Relaxed structures from a DFT study of interstitial N inside the layer in free-standing monolayer ZrNCl (β)

They can include metastable forms and reference structures, such as a clean host or a free molecule. Learned potentials proposed many of the starting structures, and made any amorphous part.

A slab (Cl54N55Zr54, charge +1), relaxed in r2SCAN+rVV10:
163
Lattice="16.2167 9.3627 0 -16.2167 9.3627 0 0 0 22" pbc="T T F"
Cl -14.345 8.356 7.77
Cl 0.014 2.107 7.863
Cl 3.642 2.112 7.855
Cl -8.993 5.194 7.88
Cl -5.395 5.189 7.891
Cl -1.804 5.203 7.888
Cl 1.804 5.228 7.879
Cl 5.411 5.216 7.885
Cl -10.778 8.323 7.863
Cl -7.187 8.323 7.889
Cl -3.596 8.332 7.9
Cl -0.012 8.342 7.896
Cl 3.595 8.34 7.889
Cl 7.206 8.324 7.894
Cl 10.816 8.298 7.917
Cl 14.403 8.317 7.876
Cl -8.987 11.448 7.888
Cl 5.404 11.442 7.885
Cl 9.016 11.431 7.894
Cl 12.62 11.406 7.904
Cl -5.381 11.463 7.915
Cl -1.809 11.481 7.934
Cl 1.772 11.456 7.893
Cl -7.2 14.557 7.904
Cl -0.014 14.558 7.856
Cl 3.621 14.554 7.858
Cl -3.532 14.61 7.996
Zr 0.123 16.722 9.443
Zr 1.87 1.105 9.642
Zr -12.565 7.286 9.641
Zr -1.771 1.022 9.687
Zr -3.598 4.15 9.684
Zr 0.002 4.172 9.672
Zr 3.62 4.19 9.674
Zr 7.207 4.162 9.693
Zr -8.988 7.278 9.675
Zr -5.397 7.274 9.69
Zr -1.805 7.282 9.691
Zr 1.795 7.292 9.684
Zr 5.397 7.294 9.687
Zr 8.974 7.281 9.702
Zr -10.784 10.411 9.669
Zr -7.198 10.397 9.694
Zr -3.602 10.398 9.71
Zr -0.01 10.403 9.704
Zr 3.6 10.406 9.685
Zr 7.206 10.405 9.691
Zr 10.804 10.399 9.703
Zr -5.416 13.512 9.727
Zr 1.804 13.519 9.656
Zr 5.415 13.519 9.668
Zr 9.017 13.517 9.686
Zr 12.533 7.289 9.75
Zr -1.795 13.514 9.783
N -1.793 3.102 10.129
N 5.41 3.124 10.138
N 1.819 3.163 10.127
N -10.795 6.24 10.121
N -7.198 6.234 10.142
N -3.599 6.232 10.147
N -0.003 6.248 10.141
N 3.598 6.26 10.142
N -16.093 9.43 10.078
N -12.585 9.36 10.109
N -8.997 9.357 10.138
N 1.793 9.375 10.149
N 5.4 9.373 10.147
N 3.595 12.492 10.128
N 7.21 12.484 10.14
N 1.816 15.62 10.066
N 7.185 6.238 10.153
N 10.761 6.228 10.168
N 12.601 9.338 10.167
N -5.4 9.356 10.156
N -1.802 9.365 10.164
N 9.005 9.362 10.159
N -7.21 12.476 10.162
N -3.589 12.485 10.193
N -0.019 12.497 10.177
N 10.816 12.472 10.151
N -1.711 15.667 10.23
N -1.323 16.857 10.998
N -1.775 1.038 11.835
N 1.839 1.077 11.833
N 0.002 4.164 11.842
N 3.617 4.179 11.849
N -9.007 7.274 11.845
N -10.804 10.401 11.839
N 1.799 13.547 11.824
N 5.403 13.526 11.837
N -0.101 16.597 11.77
N 3.595 16.633 11.808
N -3.596 4.151 11.85
N 7.202 4.159 11.863
N -5.403 7.269 11.859
N -1.803 7.28 11.861
N 1.795 7.292 11.854
N 5.392 7.296 11.86
N 8.964 7.288 11.874
N -7.208 10.39 11.864
N -3.61 10.388 11.88
N -0.003 10.414 11.874
N 3.598 10.417 11.853
N 7.203 10.409 11.861
N 10.823 10.387 11.872
N -5.417 13.498 11.893
N -1.822 13.519 11.934
N 9.015 13.515 11.854
N -3.723 16.572 11.923
Zr 1.806 15.594 12.217
Zr 0.034 0.073 12.25
Zr -1.795 3.125 12.298
Zr 5.405 3.121 12.309
Zr 1.82 3.151 12.3
Zr -7.205 6.23 12.312
Zr -3.601 6.231 12.316
Zr -0.001 6.243 12.311
Zr 7.174 6.242 12.328
Zr 3.598 6.255 12.314
Zr -5.413 9.341 12.327
Zr 12.614 9.328 12.314
Zr -12.597 9.366 12.274
Zr -9.009 9.352 12.307
Zr -1.802 9.352 12.334
Zr 1.801 9.367 12.317
Zr 5.4 9.374 12.318
Zr 8.999 9.366 12.33
Zr -7.228 12.464 12.333
Zr 0.004 12.479 12.345
Zr 3.609 12.493 12.297
Zr 7.209 12.486 12.31
Zr 10.819 12.473 12.317
Zr 5.409 15.601 12.291
Zr 10.722 6.216 12.359
Zr -3.631 12.443 12.36
Zr -1.929 15.538 12.555
Cl 1.726 17.646 14.005
Cl 0.019 2.064 14.084
Cl -5.399 5.186 14.11
Cl -1.795 5.189 14.107
Cl 1.801 5.203 14.107
Cl 5.39 5.204 14.116
Cl 8.963 5.184 14.146
Cl -10.841 8.31 14.086
Cl -7.218 8.304 14.113
Cl -3.606 8.304 14.121
Cl 0.002 8.323 14.116
Cl 3.592 8.339 14.113
Cl 7.183 8.334 14.123
Cl 10.781 8.323 14.139
Cl 14.427 8.329 14.124
Cl -12.611 11.433 14.097
Cl -9.024 11.426 14.113
Cl -5.422 11.415 14.139
Cl -1.801 11.423 14.143
Cl 9.009 11.446 14.113
Cl 12.642 11.419 14.097
Cl 1.805 11.476 14.109
Cl 5.394 11.464 14.105
Cl 0.012 14.573 14.145
Cl 3.573 14.59 14.067
Cl 7.195 14.563 14.101
Cl -3.666 14.521 14.23

A slab (Cl54N55Zr54, charge +1), relaxed in r2SCAN+rVV10:
163
Lattice="16.2167 9.3627 0 -16.2167 9.3627 0 0 0 22" pbc="T T F"
Cl 0.015 2.196 7.803
Cl -12.476 11.519 7.843
Cl 0.003 14.408 7.842
Cl -1.892 17.613 7.802
Cl -3.688 2.13 7.906
Cl -1.826 5.236 7.946
Cl 1.828 5.243 7.939
Cl -10.785 8.321 7.93
Cl 10.77 8.326 7.945
Cl -3.626 14.52 7.939
Cl 3.619 14.543 7.929
Cl -9.011 5.203 7.961
Cl -5.432 5.227 7.96
Cl 5.442 5.239 7.951
Cl 9.016 5.206 7.963
Cl -7.201 8.327 7.964
Cl -3.614 8.322 7.967
Cl 0 8.314 7.963
Cl 3.615 8.326 7.965
Cl 7.203 8.332 7.967
Cl -14.486 8.363 7.997
Cl -5.403 11.431 7.965
Cl -1.816 11.393 7.951
Cl 1.816 11.398 7.95
Cl 5.405 11.436 7.964
Cl -8.963 11.454 7.951
Cl 8.975 11.455 7.96
Zr -2.004 1.158 9.644
Zr 2.06 1.211 9.583
Zr -0.018 16.335 9.582
Zr -0.01 4.167 9.715
Zr 3.668 4.232 9.735
Zr -12.595 7.272 9.71
Zr 12.604 7.289 9.715
Zr -10.728 10.423 9.734
Zr -1.831 13.433 9.735
Zr 1.826 13.443 9.734
Zr -7.229 4.174 9.768
Zr -3.656 4.216 9.756
Zr 7.237 4.179 9.761
Zr -9.005 7.285 9.754
Zr -5.422 7.294 9.77
Zr -1.806 7.276 9.761
Zr 1.805 7.278 9.756
Zr 5.427 7.301 9.769
Zr 9.013 7.289 9.761
Zr -7.185 10.412 9.766
Zr -3.609 10.375 9.769
Zr 0 10.369 9.76
Zr 3.608 10.38 9.766
Zr 7.19 10.412 9.77
Zr 10.738 10.422 9.756
Zr -5.4 13.523 9.756
Zr 5.406 13.519 9.754
N 0.075 0.669 9.966
N -0.544 18.325 9.966
N -12.534 9.384 10.145
N 1.823 15.525 10.145
N -5.435 3.138 10.219
N 5.438 3.139 10.201
N -1.863 3.194 10.184
N 1.875 3.19 10.151
N -10.82 6.247 10.197
N 0 6.223 10.203
N -7.219 6.251 10.228
N -3.621 6.271 10.229
N 3.625 6.273 10.222
N 7.221 6.252 10.227
N 10.828 6.252 10.203
N -1.804 9.346 10.227
N 1.804 9.347 10.224
N -8.98 9.364 10.216
N -5.408 9.362 10.235
N 5.406 9.366 10.234
N 8.976 9.363 10.228
N 12.52 9.379 10.184
N -3.62 12.45 10.222
N 0.001 12.447 10.201
N -7.192 12.49 10.225
N 3.618 12.458 10.216
N 7.194 12.49 10.228
N -1.824 15.507 10.151
N -14.481 10.359 11.791
N 0.005 16.725 11.791
N -1.814 1.048 11.891
N 0.015 4.119 11.879
N -7.229 4.174 11.941
N -3.631 4.177 11.931
N 3.622 4.17 11.912
N 7.224 4.17 11.933
N -12.643 7.3 11.86
N -9.03 7.289 11.925
N -5.421 7.286 11.946
N -1.794 7.263 11.932
N 1.799 7.263 11.927
N 5.42 7.286 11.944
N 9.03 7.285 11.932
N -10.805 10.412 11.906
N -7.205 10.413 11.94
N -3.6 10.389 11.944
N 0.001 10.385 11.932
N 3.597 10.396 11.94
N 7.197 10.415 11.946
N 10.785 10.42 11.931
N -5.391 13.536 11.927
N -1.8 13.504 11.912
N 1.797 13.514 11.906
N 5.39 13.538 11.925
N -3.559 16.653 11.879
Zr -1.821 3.129 12.347
Zr 1.813 3.118 12.32
Zr -12.621 9.369 12.309
Zr 12.597 9.376 12.347
Zr -1.793 15.597 12.32
Zr 1.792 15.609 12.309
Zr -5.428 3.134 12.393
Zr 5.422 3.13 12.371
Zr -3.615 6.248 12.399
Zr 0.004 6.219 12.37
Zr 3.615 6.245 12.392
Zr 7.224 6.248 12.397
Zr -10.826 6.251 12.367
Zr -7.224 6.25 12.399
Zr -1.799 9.346 12.397
Zr 1.8 9.348 12.394
Zr -9.008 9.37 12.388
Zr -5.408 9.363 12.406
Zr 5.404 9.365 12.406
Zr 8.999 9.369 12.399
Zr -7.195 12.493 12.394
Zr -3.601 12.473 12.393
Zr 0 12.465 12.371
Zr 3.598 12.48 12.388
Zr 7.192 12.494 12.399
Zr -5.383 15.612 12.37
Zr -0.041 0.024 12.467
Cl -14.447 8.341 14.138
Cl -10.869 8.334 14.146
Cl -12.672 11.405 14.114
Cl 0.004 14.634 14.114
Cl 3.565 14.609 14.146
Cl -3.594 2.076 14.162
Cl 0.016 2.058 14.169
Cl -9.042 5.221 14.186
Cl -5.418 5.206 14.196
Cl -1.78 5.166 14.165
Cl 1.796 5.156 14.155
Cl 5.405 5.188 14.185
Cl -7.231 8.329 14.195
Cl -3.599 8.312 14.198
Cl 0.005 8.299 14.185
Cl 3.597 8.311 14.194
Cl 7.219 8.324 14.198
Cl 10.853 8.322 14.165
Cl -9.026 11.446 14.182
Cl -1.79 11.45 14.185
Cl -5.399 11.455 14.194
Cl 1.792 11.456 14.182
Cl 5.388 11.461 14.195
Cl 9 11.453 14.197
Cl -7.185 14.572 14.185
Cl -3.566 14.593 14.155
Cl -1.774 17.683 14.169

A slab (Cl54N55Zr54, charge +1), relaxed in r2SCAN+rVV10:
163
Lattice="16.2167 9.3627 0 -16.2167 9.3627 0 0 0 22" pbc="T T F"
Cl 14.414 8.395 7.793
Cl 0.026 2.09 7.946
Cl -14.304 8.34 7.899
Cl 10.7 8.341 7.898
Cl -1.802 11.409 7.914
Cl 12.587 11.453 7.946
Cl -3.634 14.588 7.888
Cl 0.031 14.588 7.888
Cl -8.998 5.205 7.976
Cl -5.409 5.204 7.968
Cl -1.802 5.187 7.964
Cl 1.806 5.204 7.968
Cl 5.395 5.205 7.976
Cl 8.969 5.194 7.959
Cl -10.767 8.322 7.969
Cl -7.195 8.321 7.974
Cl -3.605 8.309 7.961
Cl 0.001 8.309 7.961
Cl 3.592 8.321 7.974
Cl 7.163 8.322 7.969
Cl -9.002 11.443 7.975
Cl -5.408 11.439 7.96
Cl 1.805 11.439 7.96
Cl 5.398 11.443 7.975
Cl -12.579 11.461 7.961
Cl 8.975 11.461 7.961
Cl 3.644 14.556 7.96
Zr 12.385 7.358 9.613
Zr 0.227 16.721 9.614
Zr 1.864 1.083 9.749
Zr 10.749 10.446 9.749
Zr 14.415 10.362 9.72
Zr -1.801 13.407 9.65
Zr -5.431 13.516 9.747
Zr 1.827 13.516 9.747
Zr -3.602 4.145 9.754
Zr -0.002 4.145 9.754
Zr -7.217 4.174 9.773
Zr 3.613 4.173 9.772
Zr 7.199 4.16 9.773
Zr -12.529 7.288 9.767
Zr -8.981 7.286 9.778
Zr -5.396 7.27 9.77
Zr -1.802 7.264 9.759
Zr 1.793 7.27 9.77
Zr 5.378 7.286 9.778
Zr 8.925 7.288 9.767
Zr -10.783 10.411 9.774
Zr -7.2 10.398 9.77
Zr -3.612 10.372 9.752
Zr 0.008 10.372 9.752
Zr 3.597 10.398 9.77
Zr 7.18 10.411 9.774
Zr 5.414 13.522 9.773
N -1.798 15.486 10.026
N -1.803 16.724 10.134
N -5.417 3.142 10.222
N -1.802 3.063 10.194
N 1.814 3.142 10.222
N 5.41 3.125 10.236
N -10.77 6.235 10.237
N -7.194 6.245 10.237
N -3.598 6.224 10.22
N -0.006 6.224 10.22
N 3.591 6.244 10.237
N 7.167 6.235 10.237
N 10.716 6.238 10.202
N -16.121 9.389 10.164
N -12.576 9.367 10.22
N -8.991 9.364 10.237
N -5.4 9.353 10.226
N -1.802 9.353 10.209
N 1.797 9.353 10.226
N 5.387 9.364 10.237
N 8.972 9.367 10.22
N 12.517 9.39 10.163
N -7.204 12.484 10.223
N -3.592 12.468 10.18
N -0.012 12.468 10.18
N 3.601 12.484 10.223
N 7.203 12.488 10.236
N 1.897 15.6 10.203
N -1.802 13.648 11.85
N -3.587 4.138 11.919
N -0.017 4.138 11.92
N -7.212 4.164 11.945
N 3.608 4.164 11.945
N -12.585 7.289 11.938
N -5.388 7.279 11.94
N -1.802 7.281 11.927
N 1.785 7.279 11.94
N 8.982 7.289 11.938
N 14.415 10.321 11.871
N -14.386 10.41 11.924
N -10.789 10.41 11.946
N -7.19 10.408 11.94
N -3.596 10.422 11.918
N -0.008 10.421 11.918
N 3.586 10.408 11.94
N 7.186 10.41 11.946
N 10.783 10.41 11.923
N -9 13.523 11.944
N -5.387 13.524 11.906
N 1.784 13.524 11.906
N 5.396 13.523 11.944
N -3.6 16.602 11.886
N -0.002 16.602 11.888
N -8.991 7.287 11.952
N 5.388 7.287 11.952
Zr -16.187 9.345 12.332
Zr 12.583 9.345 12.332
Zr -3.596 12.505 12.347
Zr -0.007 12.504 12.347
Zr -5.408 3.121 12.391
Zr -1.802 3.076 12.357
Zr 1.805 3.121 12.391
Zr 5.411 3.124 12.405
Zr -10.792 6.243 12.409
Zr -7.194 6.243 12.407
Zr -3.593 6.226 12.387
Zr -0.011 6.226 12.387
Zr 3.59 6.243 12.407
Zr 7.189 6.243 12.409
Zr 10.793 6.243 12.366
Zr -12.588 9.37 12.393
Zr -8.992 9.366 12.408
Zr -5.392 9.363 12.395
Zr -1.802 9.363 12.377
Zr 1.789 9.363 12.395
Zr 5.389 9.366 12.408
Zr 8.985 9.37 12.393
Zr -7.201 12.483 12.393
Zr 3.597 12.483 12.394
Zr 7.202 12.487 12.406
Zr 1.821 15.606 12.367
Zr -1.801 15.64 12.538
Cl -0.019 2.035 14.15
Cl 12.632 11.398 14.15
Cl -1.802 11.522 14.137
Cl -9.009 5.201 14.204
Cl -5.384 5.19 14.19
Cl -1.802 5.178 14.173
Cl 1.781 5.189 14.19
Cl 5.405 5.201 14.204
Cl -10.802 8.325 14.201
Cl -7.183 8.329 14.199
Cl -3.586 8.34 14.181
Cl -0.018 8.34 14.181
Cl 3.579 8.329 14.199
Cl 7.198 8.325 14.201
Cl 10.827 8.31 14.158
Cl -12.612 11.44 14.195
Cl -8.989 11.448 14.199
Cl 5.385 11.448 14.199
Cl 9.009 11.44 14.195
Cl -5.373 11.468 14.172
Cl 1.77 11.468 14.173
Cl -7.181 14.564 14.183
Cl -3.592 14.566 14.207
Cl -0.011 14.566 14.207
Cl 3.578 14.564 14.183
Cl -1.802 17.682 14.202
Cl 1.787 17.673 14.159

A slab (Cl54N55Zr54, charge +2, net moment 1 μB), relaxed in HSE06:
163
Lattice="16.2183 9.3637 0 -16.2183 9.3637 0 0 0 22" pbc="T T F"
Cl 10.67 8.4 7.844
Cl 14.438 8.413 7.828
Cl -1.807 11.282 7.844
Cl 0.09 14.539 7.828
Cl -3.625 2.114 7.95
Cl 8.983 5.199 7.948
Cl -14.295 8.393 7.881
Cl -5.422 11.421 7.947
Cl 1.821 11.409 7.95
Cl 0.028 2.114 7.954
Cl 3.638 2.113 7.972
Cl -9.002 5.211 7.983
Cl -5.415 5.204 7.982
Cl -1.8 5.194 7.978
Cl 1.814 5.204 7.983
Cl 5.4 5.208 7.982
Cl -10.766 8.336 7.972
Cl -7.206 8.314 7.982
Cl -3.619 8.274 7.967
Cl 0.016 8.275 7.967
Cl 3.602 8.314 7.982
Cl 7.159 8.334 7.967
Cl -9.004 11.447 7.98
Cl 5.4 11.45 7.978
Cl 8.977 11.481 7.967
Cl -3.531 14.607 8.006
Cl 3.647 14.573 7.954
Zr 12.311 7.465 9.567
Zr -1.797 13.169 9.566
Zr 0.276 16.805 9.603
Zr -1.794 1.062 9.7
Zr 1.874 1.112 9.75
Zr -12.516 7.309 9.75
Zr 8.908 7.305 9.742
Zr -3.636 10.303 9.742
Zr 0.034 10.304 9.74
Zr 10.743 10.482 9.74
Zr -5.434 13.508 9.713
Zr 1.825 13.521 9.7
Zr -7.229 4.18 9.776
Zr -3.608 4.162 9.761
Zr 0.009 4.162 9.763
Zr 3.625 4.179 9.778
Zr 7.201 4.165 9.763
Zr -1.8 7.246 9.768
Zr -8.984 7.291 9.778
Zr -5.41 7.254 9.776
Zr 1.808 7.255 9.776
Zr 5.38 7.293 9.776
Zr -10.781 10.422 9.773
Zr -7.209 10.395 9.763
Zr 3.603 10.4 9.761
Zr 7.178 10.423 9.768
Zr 5.411 13.532 9.763
N -1.314 15.213 9.959
N -1.898 16.219 9.957
N 10.727 6.279 10.136
N 12.542 9.414 10.136
N -3.616 12.391 10.137
N 0.007 12.397 10.136
N 0.079 0.047 10.15
N -1.799 3.097 10.196
N 5.42 3.131 10.232
N -5.425 3.15 10.221
N 1.823 3.151 10.225
N -10.776 6.245 10.225
N -7.207 6.242 10.239
N -3.604 6.224 10.228
N 0.003 6.225 10.229
N 3.605 6.243 10.239
N 7.173 6.243 10.221
N -5.423 9.332 10.221
N -1.8 9.328 10.201
N 1.818 9.332 10.221
N -12.58 9.383 10.211
N -8.994 9.37 10.232
N 5.391 9.372 10.228
N 8.981 9.383 10.201
N -7.195 12.492 10.2
N 3.585 12.499 10.195
N 7.195 12.495 10.229
N 1.883 15.651 10.151
N 14.416 10.346 11.841
N -5.366 13.548 11.84
N -1.817 13.623 11.769
N 1.751 13.554 11.841
N -3.525 16.585 11.768
N -0.038 16.624 11.822
N -3.595 4.138 11.914
N -0.007 4.14 11.916
N 3.618 4.165 11.937
N -12.597 7.294 11.905
N -9 7.292 11.937
N -5.398 7.271 11.934
N -1.801 7.266 11.923
N 1.797 7.273 11.935
N 5.401 7.295 11.934
N 9.001 7.292 11.896
N -14.398 10.412 11.905
N -10.793 10.415 11.929
N -7.192 10.419 11.917
N -3.601 10.391 11.896
N -0.001 10.396 11.895
N 3.589 10.424 11.913
N 7.195 10.412 11.922
N 10.805 10.406 11.895
N -8.988 13.531 11.917
N 5.384 13.529 11.916
N 9 13.525 11.935
Zr -1.801 3.096 12.348
Zr 10.814 6.25 12.293
Zr -16.198 9.36 12.313
Zr 12.608 9.355 12.295
Zr -3.596 12.481 12.293
Zr -0.011 12.483 12.295
Zr 3.583 12.498 12.348
Zr 1.809 15.625 12.313
Zr -5.412 3.123 12.377
Zr 1.813 3.127 12.381
Zr 5.421 3.129 12.386
Zr -10.802 6.248 12.381
Zr -7.206 6.241 12.395
Zr -3.6 6.225 12.381
Zr -0.002 6.227 12.382
Zr 3.605 6.245 12.395
Zr 7.202 6.25 12.378
Zr -1.801 9.344 12.356
Zr -12.592 9.376 12.368
Zr -8.995 9.372 12.386
Zr -5.403 9.354 12.378
Zr 1.801 9.357 12.377
Zr 5.394 9.375 12.381
Zr 8.994 9.374 12.356
Zr -7.194 12.493 12.354
Zr 7.194 12.491 12.382
Zr -1.785 15.616 12.538
Cl -0.025 2.024 14.125
Cl 10.888 8.279 14.082
Cl 12.639 11.38 14.117
Cl -5.363 11.496 14.119
Cl -1.802 11.532 14.082
Cl 1.759 11.497 14.117
Cl -7.141 14.577 14.119
Cl -3.587 14.575 14.147
Cl 3.543 14.571 14.125
Cl 1.76 17.662 14.111
Cl -5.394 5.182 14.169
Cl -1.802 5.171 14.156
Cl 1.793 5.187 14.171
Cl 5.429 5.207 14.172
Cl -10.82 8.326 14.165
Cl -7.192 8.34 14.172
Cl -3.591 8.338 14.159
Cl -0.011 8.341 14.158
Cl 3.593 8.344 14.169
Cl 7.228 8.327 14.158
Cl -12.615 11.436 14.165
Cl 9.02 11.425 14.158
Cl -8.979 11.462 14.161
Cl 5.38 11.459 14.156
Cl -0.016 14.565 14.16
Cl 7.19 14.564 14.171
Cl -1.811 17.672 14.16

A slab (Cl54N55Zr54, charge +1), relaxed in HSE06:
163
Lattice="16.2183 9.3637 0 -16.2183 9.3637 0 0 0 22" pbc="T T F"
Cl 0.032 2.225 7.807
Cl -1.912 17.587 7.807
Cl -3.691 2.13 7.926
Cl -12.474 11.521 7.867
Cl 0.003 14.405 7.867
Cl -9.011 5.202 7.987
Cl -5.433 5.227 7.986
Cl -1.828 5.242 7.969
Cl 5.443 5.241 7.977
Cl 9.015 5.205 7.989
Cl 1.833 5.252 7.964
Cl -10.782 8.319 7.953
Cl -7.201 8.326 7.99
Cl -3.616 8.323 7.994
Cl 0 8.317 7.989
Cl 3.617 8.329 7.992
Cl 7.202 8.332 7.994
Cl 10.764 8.324 7.969
Cl -14.483 8.361 8.014
Cl -5.406 11.429 7.992
Cl -1.818 11.392 7.978
Cl 1.817 11.397 7.976
Cl 5.407 11.436 7.99
Cl -8.963 11.454 7.976
Cl 8.974 11.454 7.986
Cl -3.633 14.513 7.964
Cl 3.622 14.541 7.953
Zr 2.059 1.214 9.598
Zr -0.022 16.336 9.598
Zr -2.011 1.16 9.658
Zr -0.009 4.169 9.73
Zr -12.597 7.272 9.727
Zr 12.603 7.286 9.73
Zr -7.23 4.174 9.79
Zr -3.657 4.217 9.777
Zr 3.67 4.234 9.757
Zr 7.239 4.179 9.783
Zr -9.006 7.285 9.775
Zr -5.423 7.294 9.794
Zr -1.807 7.277 9.784
Zr 1.807 7.279 9.778
Zr 5.428 7.302 9.792
Zr 9.012 7.289 9.783
Zr -10.728 10.424 9.755
Zr -7.186 10.411 9.789
Zr -3.61 10.374 9.792
Zr -0.001 10.368 9.783
Zr 3.608 10.381 9.789
Zr 7.19 10.412 9.793
Zr 10.737 10.421 9.777
Zr -1.833 13.431 9.757
Zr 1.826 13.442 9.755
Zr -5.401 13.522 9.778
Zr 5.406 13.519 9.775
N 0.061 0.671 9.936
N -0.551 18.338 9.936
N -5.436 3.138 10.232
N 5.44 3.14 10.215
N -1.862 3.196 10.193
N 1.88 3.189 10.161
N -10.823 6.248 10.21
N 0 6.223 10.216
N -7.221 6.25 10.242
N -3.622 6.271 10.243
N 3.627 6.274 10.237
N 7.222 6.252 10.243
N 10.828 6.251 10.216
N -1.804 9.345 10.243
N 1.805 9.347 10.24
N -12.535 9.389 10.153
N -8.981 9.364 10.229
N 8.976 9.364 10.243
N 12.519 9.377 10.193
N -3.621 12.448 10.237
N 0 12.445 10.215
N -7.193 12.49 10.24
N 3.618 12.459 10.229
N 7.194 12.491 10.242
N -1.822 15.503 10.161
N 1.819 15.524 10.153
N -5.409 9.361 10.25
N 5.406 9.366 10.25
N -14.49 10.357 11.783
N 0.003 16.733 11.783
N -1.807 1.042 11.888
N 0.016 4.117 11.879
N -7.23 4.173 11.946
N -3.63 4.175 11.934
N 3.623 4.17 11.916
N 7.225 4.17 11.938
N -12.65 7.302 11.86
N -9.032 7.288 11.929
N -1.794 7.262 11.937
N 1.799 7.263 11.932
N 9.032 7.285 11.937
N -10.806 10.413 11.91
N -7.206 10.412 11.946
N 0.001 10.384 11.939
N 3.597 10.397 11.946
N 10.787 10.419 11.934
N -5.391 13.537 11.932
N -1.801 13.503 11.916
N 1.797 13.515 11.909
N 5.39 13.54 11.929
N -3.558 16.654 11.879
N -5.422 7.285 11.952
N 5.421 7.287 11.951
N -3.601 10.388 11.951
N 7.198 10.415 11.952
Zr -1.819 3.127 12.338
Zr 1.812 3.116 12.313
Zr -12.626 9.372 12.3
Zr 12.601 9.374 12.338
Zr -1.794 15.598 12.313
Zr 1.789 15.611 12.3
Zr -5.427 3.133 12.389
Zr 5.423 3.13 12.368
Zr -7.225 6.249 12.396
Zr -3.615 6.247 12.396
Zr 0.005 6.218 12.366
Zr 3.615 6.245 12.391
Zr 7.225 6.248 12.395
Zr -10.83 6.252 12.362
Zr -1.799 9.345 12.395
Zr 1.8 9.348 12.392
Zr -9.01 9.37 12.385
Zr -5.41 9.363 12.405
Zr 5.405 9.366 12.405
Zr 9 9.37 12.396
Zr -7.196 12.493 12.392
Zr -3.602 12.473 12.391
Zr 0 12.465 12.368
Zr 3.598 12.481 12.385
Zr 7.193 12.495 12.396
Zr -5.383 15.613 12.366
Zr -0.039 0.022 12.473
Cl 1.795 5.153 14.147
Cl -14.451 8.343 14.132
Cl -10.875 8.333 14.136
Cl -12.679 11.403 14.103
Cl -3.566 14.596 14.147
Cl 0.003 14.642 14.103
Cl 3.563 14.614 14.136
Cl -3.59 2.072 14.15
Cl 0.017 2.054 14.164
Cl -9.044 5.221 14.179
Cl -5.417 5.203 14.19
Cl -1.778 5.161 14.155
Cl 5.406 5.188 14.18
Cl -7.234 8.328 14.189
Cl -3.599 8.309 14.193
Cl 0.005 8.298 14.179
Cl 3.597 8.311 14.189
Cl 7.222 8.325 14.192
Cl 10.859 8.322 14.155
Cl -9.028 11.445 14.176
Cl -5.4 11.455 14.189
Cl -1.791 11.45 14.18
Cl 1.792 11.459 14.176
Cl 5.388 11.463 14.188
Cl 9.003 11.452 14.19
Cl -7.185 14.573 14.179
Cl -1.772 17.684 14.164
